Relaxed crystal structures

Ta3Nb (Pm-3n), relaxed in r2SCAN:
{"group": "Pm-3n", "cell": {"a": 5.291}, "sites": [["Nb", "2a", 0, 0, 0], ["Ta", "6c", 0.25, 0, 0.5]]}

Ta5Nb2 (P6/mmm), relaxed in r2SCAN:
{"group": "P6/mmm", "cell": {"a": 5.382, "c": 5.247}, "sites": [["Ta", "3f", 0.5, 0, 0], ["Ta", "2e", 0, 0, 0.2549], ["Nb", "2d", "1/3", "2/3", 0.5]]}

Ta13Nb2 (P42/mnm), relaxed in r2SCAN:
{"group": "P4_2/mnm", "cell": {"a": 10.205, "c": 5.324}, "sites": [["Ta", "2a", 0, 0, 0], ["Nb", "4f", 0.3942, 0.3942, 0], ["Ta", "8i", 0.4654, 0.1286, 0], ["Ta", "8i", 0.739, 0.067, 0], ["Ta", "8j", 0.1818, 0.1818, 0.2505]]}

Ta13Nb2 (P42/mnm), relaxed in PBEsol:
{"group": "P4_2/mnm", "cell": {"a": 10.11, "c": 5.308}, "sites": [["Ta", "2a", 0, 0, 0], ["Nb", "4f", 0.3942, 0.3942, 0], ["Ta", "8i", 0.4649, 0.1293, 0], ["Ta", "8i", 0.7387, 0.0667, 0], ["Ta", "8j", 0.1819, 0.1819, 0.2506]]}

Ta8O (I4/mmm), relaxed in r2SCAN:
{"group": "I4/mmm", "cell": {"a": 6.541, "c": 7.05}, "sites": [["Ta", "4e", 0, 0, 0.2894], ["Ta", "8h", 0.2435, 0.2435, 0], ["Ta", "4d", 0, 0.5, 0.25], ["O", "2a", 0, 0, 0]]}

Ta4O (I4/mmm), relaxed in PBEsol:
{"group": "I4/mmm", "cell": {"a": 4.499, "c": 7.456}, "sites": [["Ta", "4e", 0, 0, 0.278], ["Ta", "4c", 0, 0.5, 0], ["O", "2a", 0, 0, 0]]}

Ta4O (P2/c), relaxed in PBEsol:
{"group": "P2/c", "cell": {"a": 4.931, "b": 6.286, "c": 4.926, "beta": 96.9}, "sites": [["Ta", "4g", 0.7259, 0.1305, 0.5426], ["Ta", "4g", 0.2492, 0.3783, 0.4821], ["O", "2e", 0, 0.1205, 0.25]]}

Ta6O (P-1), relaxed in r2SCAN:
{"group": "P-1", "cell": {"a": 4.863, "b": 5.431, "c": 5.478, "alpha": 115.13, "beta": 68.29, "gamma": 116.65}, "sites": [["Ta", "2i", 0.6207, 0.0999, 0.2821], ["Ta", "2i", 0.3207, 0.4101, 0.2438], ["Ta", "2i", -0.0127, 0.7504, 0.2507], ["O", "1a", 0, 0, 0]]}

Ta4O (C2/m), relaxed in PBEsol:
{"group": "C2/m", "cell": {"a": 7.285, "b": 9.236, "c": 2.881, "beta": 128.25}, "sites": [["Ta", "4i", 0.2796, 0, -0.0411], ["Ta", "4g", 0, 0.245, 0], ["O", "2a", 0, 0, 0]]}

Ta6O (C2/c), relaxed in r2SCAN:
{"group": "C2/c", "cell": {"a": 4.867, "b": 9.705, "c": 9.707, "beta": 94.9}, "sites": [["Ta", "8f", 0.7115, 0.1649, 0.3906], ["Ta", "8f", 0.2379, 0.0024, 0.3725], ["Ta", "8f", 0.237, 0.3334, 0.3753], ["O", "4e", 0, 0.1682, 0.25]]}

Ta6O (Fddd), relaxed in r2SCAN:
{"group": "Fddd", "origin": 1, "cell": {"a": 6.539, "b": 19.298, "c": 7.225}, "sites": [["Ta", "16g", 0, 0, 0.2844], ["Ta", "32h", 0.2425, 0.0835, -0.0011], ["O", "8a", 0, 0, 0]]}
